Relaxed structures from a DFT study of these cases:
- diethylzinc adsorbed on a full inhibitor layer of (dimethylamino)trimethylsilane (bound by SiMe3(NMe2) + H* → SiC3H9* + C2H7N; 2.8 per nm²) on amorphous SiO2 with 4.1 OH per nm²
- the reaction O-H* + ZnEt2 → O-ZnEt* + C2H6 (ZnEt2 = diethylzinc) at a full inhibitor layer of (dimethylamino)trimethylsilane (bound by SiMe3(NMe2) + H* → SiC3H9* + C2H7N; 2.8 per nm²) on amorphous SiO2 with 4.1 OH per nm²
- the reaction O-[C3H9Si]* + ZnEt2 → O-ZnEt* + [C3H9Si]Et (ZnEt2 = diethylzinc) at a full inhibitor layer of (dimethylamino)trimethylsilane (bound by SiMe3(NMe2) + H* → SiC3H9* + C2H7N; 2.8 per nm²) on amorphous SiO2 with 4.1 OH per nm²
- diethylzinc adsorbed on a full inhibitor layer of (dimethylamino)trimethylsilane (bound by SiMe3(NMe2) + H* → SiC3H9* + C2H7N; 2.8 per nm²), less one molecule per cell, on amorphous SiO2 with 4.1 OH per nm²
- the reaction O-H* + ZnEt2 → O-ZnEt* + C2H6 (ZnEt2 = diethylzinc) at a full inhibitor layer of (dimethylamino)trimethylsilane (bound by SiMe3(NMe2) + H* → SiC3H9* + C2H7N; 2.8 per nm²), less one molecule per cell, on amorphous SiO2 with 4.1 OH per nm²
- the reaction O-[C3H9Si]* + ZnEt2 → O-ZnEt* + [C3H9Si]Et (ZnEt2 = diethylzinc) at a full inhibitor layer of (dimethylamino)trimethylsilane (bound by SiMe3(NMe2) + H* → SiC3H9* + C2H7N; 2.8 per nm²), less one molecule per cell, on amorphous SiO2 with 4.1 OH per nm²

They can include metastable forms and reference structures, such as a clean host or a free molecule. Learned potentials proposed many of the starting structures, and made any amorphous part.

A slab (C16H54O60Si33Zn), relaxed in r2SCAN+rVV10 with the first 34 atoms held:
164
Lattice="12.0481 0 0 -0.1842 12.0409 0 0 0 30" pbc="T T F"
H 6.495 8.504 6
H 1.397 2.37 6.221
H 5.891 4.253 6.189
H 11.44 11.547 6.235
O 0.269 11.591 6.618
O 0.771 2.226 6.933
O 8.161 3.645 7.092
H 10.633 4.226 7.212
Si 6.606 3.958 7.436
Si 6.571 8.685 7.449
Si 0.771 0.764 7.654
O 7.192 10.182 7.744
H 2.94 4.14 7.884
Si 9.444 3.98 8.027
O 5.941 2.668 8.148
O 7.549 7.546 8.092
O 5.076 8.57 8.086
O 2.237 0.405 8.21
O 6.488 5.182 8.481
O 9.145 0.083 8.704
O 11.695 0.874 8.784
O 9.067 5.368 8.81
O 3.884 10.753 8.875
O 9.703 2.679 8.951
Si 7.654 6.183 8.968
Si 7.948 10.878 9.001
Si 3.326 0.06 9.346
Si 10.2 1.178 9.301
Si 4.285 9.267 9.312
O 8.806 9.659 9.647
O 2.968 8.441 9.835
O 6.863 11.426 10.101
O 5.329 9.28 10.562
O 2.308 11.819 10.685
Si 3.005 4.301 9.33
O 3.015 5.897 9.46
O 4.472 1.162 9.664
Si 5.356 2.519 9.657
O 4.37 3.743 9.989
O 1.791 3.609 10.154
O 7.305 6.461 10.517
Si 2.853 7.021 10.578
O 6.547 2.652 10.756
O 10.337 1.098 10.909
Si 9.222 9.491 11.208
O 1.414 6.778 11.291
O 10.697 10.051 11.475
O 11.75 3.255 11.588
O 4.145 7.03 11.577
Si 1.318 3.321 11.68
O 9.027 7.975 11.708
Si 7.116 11.474 11.718
O 9.051 3.175 11.774
Si 10.458 2.355 11.941
Si 7.692 7.086 11.945
Si 4.982 8.396 11.913
Si 7.599 2.467 11.97
Si 2.014 0.305 12.13
O 7.887 0.882 12.065
O 8.216 10.378 12.094
O 2.005 1.936 12.214
O 0.324 11.864 12.382
O 6.423 7.967 12.525
O 1.737 4.576 12.651
Si 1.191 6.115 12.765
Si 11.402 10.652 12.801
O 5.924 11.195 12.783
O 3.997 9.24 12.872
O 8.009 5.966 13.049
O 2.78 11.624 13.232
O 0.238 9.4 13.321
O 10.701 1.837 13.443
O 7.048 2.87 13.44
O 11.742 6.084 13.389
O 1.948 7.213 13.713
Si 3.368 10.283 13.937
O 10.336 11.286 13.869
Si 1.139 8.504 14.327
Si 5.933 11.312 14.425
Si 10.194 0.73 14.508
Si 8.343 6.143 14.639
O 6.071 0.836 14.8
O 8.641 1.12 14.793
Si 7.247 1.94 14.77
H 4.208 2.913 14.761
H 4.747 4.599 14.794
O 9.725 6.989 14.776
H 6.646 7.572 14.779
Si 11.266 6.545 14.899
O 2.268 9.528 14.859
O 4.53 10.713 14.955
H 1.951 0.669 15.162
O 7.127 10.532 15.163
O 7.108 6.941 15.341
C 4.371 3.778 15.411
O 8.658 4.766 15.381
O 0.084 7.862 15.367
H 1.394 2.28 15.6
H 7.976 4.167 15.734
H 3.395 4.074 15.803
O 10.925 0.835 15.923
C 1.646 1.296 16.003
O 11.561 5.389 15.966
O 7.005 2.87 16.074
H 9.725 9.483 16.122
H 11.89 10.179 16.194
H 3.87 7.839 16.376
H 2.518 1.405 16.65
H 2.268 7.176 16.635
H 3.68 6.135 16.744
Si 5.552 3.367 16.789
Si 7.499 10.332 16.788
Si 0.196 0.52 16.875
H 8.758 8.218 16.87
C 9.011 9.276 16.92
C 3.302 7.133 16.986
C 0.244 10.721 17.049
H 1.304 10.471 17.128
H 5.828 8.543 17.194
H 8.91 0.406 17.316
H 4.754 1.066 17.305
H 6.311 5.685 17.266
H 7.171 0.627 17.504
H 1.271 3.426 17.507
H 5.147 10.148 17.52
H 9.928 3.417 17.582
Si 11.618 5.243 17.622
C 6.041 9.524 17.62
C 7.805 11.961 17.637
H 2.008 5.005 17.779
C 4.907 1.993 17.863
C 5.999 4.818 17.851
H 9.505 9.472 17.875
H 11.787 10.335 17.937
C 1.161 4.369 18.041
H 9.222 4.964 18.03
H 0.439 7.525 18.1
C 10.095 4.323 18.169
H 10.727 7.493 18.169
H 3.946 2.288 18.296
C 11.628 6.93 18.416
H 6.808 4.547 18.534
H 5.139 5.115 18.457
C 3.391 7.448 18.481
C 11.893 1.202 18.568
H 11.634 2.257 18.573
H 2.862 11.776 18.593
H 5.585 1.786 18.693
H 6.248 9.391 18.686
H 7.886 11.761 18.711
H 4.398 7.22 18.852
Zn 3.099 9.299 18.933
H 11.06 0.649 19.013
H 2.71 6.804 19.049
H 1.221 4.156 19.111
H 0.717 1.06 19.211
H 10.15 4.048 19.226
H 11.67 6.827 19.504
C 2.908 11.141 19.485
H 5.008 11.548 19.931
H 1.936 11.252 19.979
C 4.029 11.624 20.411
H 4.085 0.629 20.707
H 4.078 11.034 21.33

A slab (C16H54O60Si33Zn), relaxed in r2SCAN+rVV10 with the first 34 atoms held:
164
Lattice="12.0481 0 0 -0.1842 12.0409 0 0 0 30" pbc="T T F"
H 6.495 8.504 6
H 1.397 2.37 6.221
H 5.891 4.253 6.189
H 11.44 11.547 6.235
O 0.269 11.591 6.618
O 0.771 2.226 6.933
O 8.161 3.645 7.092
H 10.633 4.226 7.212
Si 6.606 3.958 7.436
Si 6.571 8.685 7.449
Si 0.771 0.764 7.654
O 7.192 10.182 7.744
H 2.94 4.14 7.884
Si 9.444 3.98 8.027
O 5.941 2.668 8.148
O 7.549 7.546 8.092
O 5.076 8.57 8.086
O 2.237 0.405 8.21
O 6.488 5.182 8.481
O 9.145 0.083 8.704
O 11.695 0.874 8.784
O 9.067 5.368 8.81
O 3.884 10.753 8.875
O 9.703 2.679 8.951
Si 7.654 6.183 8.968
Si 7.948 10.878 9.001
Si 3.326 0.06 9.346
Si 10.2 1.178 9.301
Si 4.285 9.267 9.312
O 8.806 9.659 9.647
O 2.968 8.441 9.835
O 6.863 11.426 10.101
O 5.329 9.28 10.562
O 2.308 11.819 10.685
Si 3.004 4.296 9.33
O 3.011 5.893 9.459
O 4.471 1.163 9.664
Si 5.356 2.519 9.657
O 4.371 3.743 9.989
O 1.794 3.596 10.154
O 7.296 6.461 10.513
Si 2.852 7.019 10.574
O 6.548 2.65 10.753
O 10.336 1.098 10.909
Si 9.216 9.491 11.212
O 1.415 6.776 11.288
O 10.693 10.034 11.503
O 11.75 3.251 11.591
O 4.145 7.027 11.572
Si 1.319 3.31 11.681
O 9.021 7.973 11.703
Si 7.113 11.481 11.717
O 9.05 3.179 11.775
Si 10.455 2.355 11.942
Si 7.689 7.083 11.939
Si 4.982 8.392 11.911
Si 7.597 2.47 11.97
Si 2.005 0.291 12.132
O 7.892 0.886 12.066
O 8.204 10.377 12.094
O 1.998 1.924 12.221
O 0.314 11.851 12.383
O 6.422 7.96 12.526
O 1.743 4.569 12.646
Si 1.195 6.107 12.76
Si 11.394 10.646 12.827
O 5.91 11.223 12.775
O 4.005 9.233 12.878
O 8.013 5.957 13.031
O 2.756 11.595 13.237
O 10.691 1.839 13.445
O 7.038 2.879 13.435
O 11.746 6.075 13.381
O 0.23 9.405 13.378
O 1.952 7.203 13.709
Si 3.367 10.266 13.946
O 10.326 11.293 13.884
Si 1.145 8.482 14.352
Si 5.92 11.34 14.417
Si 10.173 0.741 14.515
Si 8.358 6.136 14.616
H 6.641 7.536 14.749
O 6.048 0.861 14.806
O 8.621 1.135 14.795
Si 7.228 1.96 14.774
O 9.732 6.993 14.757
H 4.131 3.296 14.868
H 4.968 4.855 14.858
Si 11.266 6.52 14.894
O 2.294 9.486 14.882
O 4.526 10.726 14.953
O 7.127 10.563 15.135
H 1.963 0.647 15.171
O 8.685 4.757 15.346
O 7.119 6.926 15.322
O 0.11 7.81 15.393
H 1.358 2.258 15.547
C 4.478 4.118 15.5
H 8.01 4.156 15.709
O 10.894 0.856 15.936
H 3.596 4.595 15.937
O 11.515 5.337 15.938
C 1.627 1.293 15.985
O 7.01 2.9 16.073
H 9.735 9.552 16.099
H 11.867 10.207 16.067
H 2.483 1.446 16.644
Si 5.628 3.518 16.832
H 8.787 8.239 16.782
Si 7.48 10.318 16.757
Si 0.179 0.505 16.857
C 9.016 9.299 16.878
H 5.782 8.525 16.975
H 1.266 10.442 17.042
C 0.209 10.701 16.956
H 8.798 0.428 17.342
H 4.676 1.27 17.255
H 6.686 5.698 17.38
H 7.048 0.563 17.535
H 9.929 3.212 17.463
H 1.19 3.333 17.461
H 2.311 7.014 17.527
H 4.057 7.099 17.546
C 6.019 9.443 17.514
H 5.147 10.104 17.48
Si 11.526 5.12 17.585
H 1.917 4.923 17.666
C 7.716 11.934 17.653
H 9.492 9.466 17.847
H 11.733 10.275 17.813
C 4.866 2.165 17.851
H 9.141 4.716 17.928
C 6.23 4.879 17.938
C 1.09 4.284 17.98
C 10.038 4.114 18.07
C 3.164 7.324 18.138
H 10.495 7.285 18.202
H 0.203 7.434 18.17
H 3.912 2.501 18.268
H 2.983 11.736 18.263
C 11.428 6.772 18.446
H 5.391 5.292 18.503
Zn 3.093 9.224 18.481
C 11.903 1.118 18.581
H 11.658 2.174 18.641
H 6.216 9.184 18.558
H 5.51 1.887 18.689
H 6.955 4.493 18.658
H 7.809 11.716 18.723
H 11.069 0.553 19.008
H 10.085 3.82 19.122
H 1.198 4.097 19.052
C 2.99 11.051 19.118
H 0.733 0.936 19.206
H 3.306 5.476 19.337
C 3.195 6.558 19.468
H 11.453 6.629 19.53
H 2.01 11.166 19.597
H 5.087 11.391 19.632
H 2.275 6.709 20.039
H 4.023 6.885 20.103
C 4.1 11.447 20.097
H 4.164 0.431 20.464
H 4.121 10.793 20.973

A slab (C16H54O60Si33Zn), relaxed in r2SCAN+rVV10 with the first 34 atoms held:
164
Lattice="12.0481 0 0 -0.1842 12.0409 0 0 0 30" pbc="T T F"
H 6.495 8.504 6
H 1.397 2.37 6.221
H 5.891 4.253 6.189
H 11.44 11.547 6.235
O 0.269 11.591 6.618
O 0.771 2.226 6.933
O 8.161 3.645 7.092
H 10.633 4.226 7.212
Si 6.606 3.958 7.436
Si 6.571 8.685 7.449
Si 0.771 0.764 7.654
O 7.192 10.182 7.744
H 2.94 4.14 7.884
Si 9.444 3.98 8.027
O 5.941 2.668 8.148
O 7.549 7.546 8.092
O 5.076 8.57 8.086
O 2.237 0.405 8.21
O 6.488 5.182 8.481
O 9.145 0.083 8.704
O 11.695 0.874 8.784
O 9.067 5.368 8.81
O 3.884 10.753 8.875
O 9.703 2.679 8.951
Si 7.654 6.183 8.968
Si 7.948 10.878 9.001
Si 3.326 0.06 9.346
Si 10.2 1.178 9.301
Si 4.285 9.267 9.312
O 8.806 9.659 9.647
O 2.968 8.441 9.835
O 6.863 11.426 10.101
O 5.329 9.28 10.562
O 2.308 11.819 10.685
Si 3.005 4.3 9.33
O 3.01 5.896 9.463
O 4.472 1.163 9.664
Si 5.357 2.519 9.658
O 4.371 3.744 9.991
O 1.79 3.604 10.152
O 7.305 6.463 10.517
Si 2.852 7.022 10.579
O 6.549 2.649 10.756
O 10.339 1.098 10.909
Si 9.222 9.49 11.208
O 1.415 6.783 11.296
O 10.697 10.054 11.472
O 11.749 3.256 11.591
O 4.147 7.029 11.576
Si 1.317 3.319 11.679
O 9.032 7.973 11.707
Si 7.114 11.472 11.719
O 9.05 3.173 11.779
Si 10.458 2.354 11.943
Si 7.694 7.085 11.944
Si 4.983 8.395 11.912
Si 7.598 2.464 11.972
Si 2.016 0.305 12.131
O 7.889 0.879 12.065
O 8.212 10.373 12.094
O 2.004 1.936 12.214
O 0.327 11.859 12.387
O 6.424 7.965 12.525
O 1.74 4.575 12.648
Si 1.195 6.113 12.768
Si 11.404 10.648 12.8
O 5.923 11.199 12.787
O 3.997 9.24 12.869
O 8.013 5.962 13.043
O 2.786 11.628 13.232
O 0.237 9.391 13.314
O 10.704 1.832 13.444
O 7.04 2.864 13.44
O 11.747 6.078 13.394
O 1.953 7.209 13.717
Si 3.37 10.284 13.934
O 10.337 11.28 13.868
Si 1.142 8.502 14.324
Si 5.933 11.31 14.431
Si 10.192 0.725 14.507
Si 8.353 6.125 14.633
O 6.069 0.834 14.81
O 8.639 1.118 14.789
Si 7.244 1.937 14.773
H 4.203 2.998 14.788
H 4.805 4.662 14.817
O 9.727 6.982 14.775
H 6.646 7.543 14.8
Si 11.27 6.545 14.902
O 2.267 9.529 14.85
O 4.529 10.709 14.957
H 1.965 0.736 15.185
O 7.126 10.526 15.164
O 7.115 6.906 15.349
C 4.403 3.856 15.437
O 8.681 4.742 15.358
O 0.087 7.865 15.368
H 1.364 2.335 15.618
H 8.002 4.147 15.727
H 3.442 4.189 15.838
O 10.921 0.826 15.924
C 1.634 1.356 16.023
O 11.567 5.396 15.977
O 7.015 2.871 16.076
H 9.791 9.614 16.141
H -0.02 10.219 16.148
H 3.703 8.129 16.596
H 2.496 1.487 16.681
H 3.854 6.381 16.705
Si 5.58 3.401 16.805
H 2.268 7.141 16.773
H 8.858 8.26 16.771
Si 7.507 10.32 16.787
Si 0.195 0.543 16.881
C 9.06 9.322 16.897
C 0.297 10.751 17.045
C 3.306 7.245 17.099
H 5.928 8.454 17.196
H 1.356 10.531 17.201
H 8.849 0.433 17.311
H 4.712 1.122 17.298
H 6.429 5.682 17.307
H 7.104 0.592 17.515
H 1.238 3.406 17.567
H 9.913 3.453 17.599
Si 11.624 5.26 17.633
C 6.097 9.441 17.628
H 5.165 10.009 17.562
C 7.764 11.956 17.642
H 2.013 4.979 17.743
C 4.897 2.036 17.867
C 6.062 4.83 17.882
H 9.513 9.475 17.881
H 11.783 10.327 17.879
H 9.225 5.009 18.04
C 1.159 4.375 18.056
H 0.465 7.535 18.093
C 10.09 4.358 18.183
H 10.753 7.525 18.173
H 3.947 2.36 18.302
C 11.65 6.952 18.421
H 5.196 5.166 18.459
C 11.844 1.199 18.574
H 11.58 2.253 18.588
H 6.835 4.524 18.591
C 3.414 7.354 18.622
H 5.567 1.796 18.695
H 6.335 9.304 18.687
H 7.863 11.76 18.715
H 2.794 11.974 18.753
H 4.469 7.344 18.92
H 10.998 0.636 18.979
H 1.241 4.213 19.135
H 2.961 6.48 19.103
H 0.643 1.051 19.249
H 10.139 4.087 19.242
Zn 2.663 8.945 19.411
H 11.695 6.854 19.51
C 2.869 11.796 19.83
H 0.997 10.719 20.042
H 3.934 11.682 20.053
H 2.722 0.673 20.329
C 2.059 10.569 20.262
H 2.124 10.44 21.348

A slab (C12H44O60Si33), relaxed in r2SCAN+rVV10 with the first 34 atoms held:
149
Lattice="12.0481 0 0 -0.1842 12.0409 0 0 0 27.5" pbc="T T F"
H 6.495 8.504 6
H 1.397 2.37 6.221
H 5.891 4.253 6.189
H 11.44 11.547 6.235
O 0.269 11.591 6.618
O 0.771 2.226 6.933
O 8.161 3.645 7.092
H 10.633 4.226 7.212
Si 6.606 3.958 7.436
Si 6.571 8.685 7.449
Si 0.771 0.764 7.654
O 7.192 10.182 7.743
H 2.94 4.14 7.884
Si 9.444 3.98 8.027
O 5.941 2.668 8.148
O 7.549 7.546 8.092
O 5.076 8.57 8.086
O 2.237 0.405 8.21
O 6.488 5.182 8.481
O 9.145 0.083 8.704
O 11.695 0.874 8.784
O 9.067 5.368 8.81
O 3.884 10.753 8.875
O 9.703 2.679 8.951
Si 7.654 6.183 8.968
Si 7.948 10.878 9
Si 3.326 0.06 9.347
Si 10.2 1.178 9.301
Si 4.285 9.267 9.312
O 8.806 9.659 9.647
O 2.968 8.441 9.835
O 6.863 11.426 10.101
O 5.329 9.28 10.562
O 2.308 11.819 10.685
Si 3.007 4.299 9.329
O 3.021 5.895 9.456
O 4.472 1.162 9.663
Si 5.357 2.518 9.658
O 4.371 3.741 9.99
O 1.792 3.607 10.153
O 7.3 6.458 10.515
Si 2.855 7.019 10.573
O 6.545 2.647 10.76
O 10.333 1.097 10.909
Si 9.213 9.491 11.213
O 1.414 6.775 11.279
O 10.684 10.049 11.501
O 11.747 3.25 11.584
O 4.144 7.03 11.576
Si 1.314 3.316 11.677
O 9.022 7.972 11.704
Si 7.11 11.479 11.718
O 9.048 3.177 11.77
Si 10.453 2.355 11.94
Si 7.689 7.08 11.942
Si 4.982 8.394 11.912
Si 7.598 2.467 11.974
Si 2.001 0.299 12.127
O 7.89 0.882 12.072
O 8.199 10.373 12.096
O 2 1.931 12.212
O 0.306 11.868 12.373
O 6.422 7.961 12.524
O 1.729 4.573 12.648
Si 1.184 6.113 12.751
Si 11.393 10.659 12.82
O 5.906 11.217 12.774
O 4.004 9.238 12.878
O 8.01 5.956 13.04
O 2.749 11.601 13.231
O 0.237 9.414 13.348
O 10.689 1.846 13.447
O 7.054 2.875 13.446
O 11.73 6.095 13.362
O 1.942 7.206 13.703
Si 3.36 10.274 13.942
O 10.34 11.302 13.896
Si 1.139 8.494 14.333
Si 5.916 11.326 14.417
Si 10.191 0.751 14.528
Si 8.341 6.15 14.628
H 6.656 7.593 14.743
O 6.066 0.849 14.804
O 8.637 1.132 14.818
Si 7.242 1.95 14.782
H 4.141 3.083 14.784
H 4.88 4.689 14.762
O 9.721 6.998 14.76
Si 11.258 6.539 14.877
O 2.284 9.494 14.871
H 1.934 0.754 15.045
O 4.511 10.741 14.95
O 7.101 10.523 15.141
O 7.102 6.955 15.312
C 4.416 3.938 15.407
O 8.654 4.786 15.395
O 0.092 7.837 15.371
H 1.383 2.345 15.557
H 7.973 4.176 15.732
H 3.491 4.366 15.803
O 10.927 0.883 15.942
C 1.656 1.349 15.916
O 11.539 5.359 15.92
O 6.995 2.888 16.08
H -0.065 10.238 16.099
H 9.706 9.555 16.17
H 2.549 1.442 16.535
Si 0.241 0.561 16.831
Si 5.562 3.448 16.786
H 8.767 8.209 16.803
Si 7.412 10.265 16.773
C 8.966 9.273 16.92
H 5.745 8.442 16.997
C 0.248 10.761 17.001
H 1.284 10.483 17.207
H 4.682 1.176 17.289
H 6.458 5.714 17.263
H 8.758 0.353 17.356
H 1.531 3.659 17.418
H 7.011 0.541 17.507
H 10.165 3.184 17.49
C 5.96 9.372 17.526
H 5.057 9.985 17.519
Si 11.617 5.204 17.572
H 2.01 5.337 17.683
C 7.654 11.889 17.657
C 6.047 4.89 17.849
H 11.675 10.383 17.815
C 4.851 2.097 17.851
H 9.407 9.436 17.907
C 1.281 4.57 17.962
H 9.284 4.629 17.967
C 10.224 4.088 18.097
H 0.151 7.563 18.101
H 10.456 7.319 18.155
H 3.892 2.424 18.263
H 5.168 5.267 18.38
C 11.416 6.862 18.397
C 0.03 1.232 18.552
H 0.044 2.316 18.619
H 6.783 4.591 18.599
H 6.186 9.115 18.564
H 5.51 1.869 18.692
H 7.718 11.688 18.731
H 11.138 0.878 18.983
H 1.403 4.372 19.03
H 10.305 3.797 19.147
H 0.843 0.846 19.175
H 11.46 6.741 19.484

A slab (C12H44O60Si33), relaxed in r2SCAN+rVV10 with the first 34 atoms held:
149
Lattice="12.0481 0 0 -0.1842 12.0409 0 0 0 27.5" pbc="T T F"
H 6.495 8.504 6
H 1.397 2.37 6.221
H 5.891 4.253 6.189
H 11.44 11.547 6.235
O 0.269 11.591 6.618
O 0.771 2.226 6.933
O 8.161 3.645 7.092
H 10.633 4.226 7.212
Si 6.606 3.958 7.436
Si 6.571 8.685 7.449
Si 0.771 0.764 7.654
O 7.192 10.182 7.743
H 2.94 4.14 7.884
Si 9.444 3.98 8.027
O 5.941 2.668 8.148
O 7.549 7.546 8.092
O 5.076 8.57 8.086
O 2.237 0.405 8.21
O 6.488 5.182 8.481
O 9.145 0.083 8.704
O 11.695 0.874 8.784
O 9.067 5.368 8.81
O 3.884 10.753 8.875
O 9.703 2.679 8.951
Si 7.654 6.183 8.968
Si 7.948 10.878 9
Si 3.326 0.06 9.347
Si 10.2 1.178 9.301
Si 4.285 9.267 9.312
O 8.806 9.659 9.647
O 2.968 8.441 9.835
O 6.863 11.426 10.101
O 5.329 9.28 10.562
O 2.308 11.819 10.685
Si 3.015 4.301 9.327
O 3.039 5.896 9.456
O 4.47 1.16 9.66
Si 5.357 2.513 9.655
O 4.373 3.737 9.992
O 1.793 3.61 10.143
O 7.316 6.469 10.514
Si 2.865 7.021 10.57
O 6.549 2.63 10.749
O 10.345 1.095 10.908
Si 9.197 9.488 11.219
O 1.414 6.772 11.26
O 10.664 10.065 11.509
O 11.746 3.271 11.574
O 4.137 7.038 11.588
O 9.044 3.181 11.746
Si 1.318 3.322 11.667
O 9.031 7.972 11.727
Si 7.106 11.488 11.719
Si 10.452 2.367 11.914
Si 4.994 8.395 11.925
Si 7.596 2.462 11.968
Si 7.696 7.074 11.958
Si 1.989 0.302 12.12
O 7.918 0.883 12.07
O 8.175 10.363 12.099
O 1.991 1.935 12.207
O 0.287 11.886 12.36
O 6.429 7.943 12.519
O 1.745 4.577 12.635
Si 1.195 6.115 12.731
Si 11.369 10.688 12.822
O 5.892 11.266 12.769
O 4.021 9.247 12.897
O 8.043 5.905 12.995
O 2.719 11.592 13.223
O 11.738 6.062 13.341
O 10.688 1.9 13.44
O 7.024 2.881 13.422
O 0.202 9.447 13.377
O 1.917 7.228 13.688
Si 3.354 10.283 13.946
O 10.319 11.351 13.891
H 10.094 3.868 14.349
Si 1.116 8.51 14.332
Si 5.906 11.372 14.414
Si 10.196 0.799 14.53
Si 8.592 5.604 14.487
O 9.21 4.108 14.638
O 6.112 0.886 14.82
Si 7.264 2.027 14.801
H 4.045 2.778 14.79
O 9.731 6.712 14.85
O 8.656 1.191 14.854
H 4.599 4.455 14.862
Si 11.322 6.464 14.884
O 2.268 9.501 14.877
O 4.485 10.815 14.943
O 7.066 10.53 15.134
H 1.826 0.31 15.223
O 0.061 7.82 15.353
C 4.215 3.624 15.461
O 7.385 5.688 15.554
O 11.007 0.962 15.9
H 3.248 3.929 15.866
H 7.219 4.811 15.935
O 11.738 5.271 15.875
O 6.927 2.959 16.087
H 11.433 10.073 16.105
C 1.753 0.701 16.239
H 1.949 1.773 16.182
H 9.372 8.916 16.285
H 8.031 7.808 16.582
H 2.552 0.237 16.82
Si 5.418 3.199 16.815
Si 7.268 10.146 16.751
Si 0.079 0.314 16.94
H 5.197 8.806 16.888
C 8.477 8.756 16.885
C 11.684 10.521 17.066
H 4.839 0.809 17.155
H 10.191 3.081 17.315
H 8.896 11.944 17.299
H 0.538 10.026 17.434
H 7.436 0.47 17.541
H 1.483 3.434 17.542
Si 11.658 5.081 17.531
H 5.778 5.578 17.499
C 5.649 9.595 17.494
H 9.272 4.551 17.623
H 4.917 10.399 17.591
C 7.909 11.648 17.654
C 4.915 1.695 17.786
H 2.041 5.087 17.81
H 10.87 10.279 17.753
C 10.183 4.008 17.891
H 10.559 7.263 17.948
H 8.782 8.661 17.932
C 5.641 4.619 18
C 1.251 4.37 18.051
H 3.935 1.872 18.239
H 0.254 7.392 18.17
C 11.439 6.745 18.336
H 5.835 9.184 18.491
C 11.87 1.038 18.634
H 5.619 1.489 18.596
H 4.753 4.696 18.635
H 0.03 2.104 18.695
H 6.499 4.452 18.656
H 7.987 11.427 18.723
H 10.842 0.874 18.967
H 10.119 3.753 18.952
H 1.287 4.187 19.128
H 0.483 0.526 19.34
H 11.305 6.627 19.415
